Computed properties of RbSnH (P21/m)

This crystal was modelled from KSnH (P21/m; itself a constructed crystal) by replacing K by Rb.

r2SCAN: meta-GGA DFT (VASP), gave the structure
HSE06: hybrid DFT (VASP), at the r2SCAN geometry

Computing times, on virtual CPUs of a shared Intel Xeon server
Method | k-points | One run
r2SCAN (VASP) | 6×6×4 | 4.6 min on 1 CPU
MS2 (VASP) | 6×6×4 | 8.1 min on 1 CPU
HLE17 (VASP) | 6×6×4 | 29 min on 1 CPU
HSE06 (VASP) | 3×3×2 | 3.2 min on 1 CPU
HSE12 (VASP) | 3×3×2 | 3.6 min on 1 CPU
One run is the wall time to compute the 6-atom cell from scratch, at fixed geometry with those k-points, plus any analysis of its bands, orbitals and charges, which differs between methods.

A mobility here is the drift mobility that phonons alone allow, with no impurities, defects or alloy disorder; a Hall mobility can be 0.6 to 2 times that. It is from the Boltzmann equation at the r2SCAN geometry, with bands fitted to a separate HSE06 run and spin–orbit coupling added. The phonons and couplings are PBEsol's, as the program for them takes no meta-GGA. The phonons are adjusted to match the speeds of sound and zone-centre vibrations of r2SCAN (VASP), and PBEsol's permittivity is lowered by a rule tuned to measured ones. In tests with r2SCAN the mobility was 0.7 to 1.2 times the highest measured one for the purest crystals (Si, Ge, GaAs and InP). Across 33 crystals this ratio was typically 1.3, as it was with PBEsol, and between 0.8 and 5 in four cases out of five. A change of under about 10% can be numerical.

The crystal is monoclinic (P21/m). Its primitive cell in POSCAR format:
RbSnH
1.0
5.6676 0 0.0053
0 4.682 0
-2.8051 0 6.9292
H Rb Sn
2 2 2
Direct
0.1099 0.75 0.8833
0.8901 0.25 0.1167
0.1596 0.75 0.2874
0.8404 0.25 0.7126
0.4192 0.75 0.8657
0.5808 0.25 0.1343

Band gap (eV): r2SCAN gives 0.75, HSE06 gives 0.96
Formation energy (eV/atom): r2SCAN gives −0.269
Volume per atom (Å³): r2SCAN gives 30.66
Electron mobility at 300 K (mean over directions), in cm²/(V s): r2SCAN gives 263

In r2SCAN the gap is nearly direct; the valence edge is mainly Sn p; the conduction edge is mainly Sn p and Sn s. Local-orbital PBEsol in the program SIESTA disagrees on the band gap, giving 0.49 eV. Rev-vdW-DF2 in the program VASP disagrees on the band gap, giving 0.49 eV.

At 0 K, r2SCAN finds no imaginary vibration at the zone centre.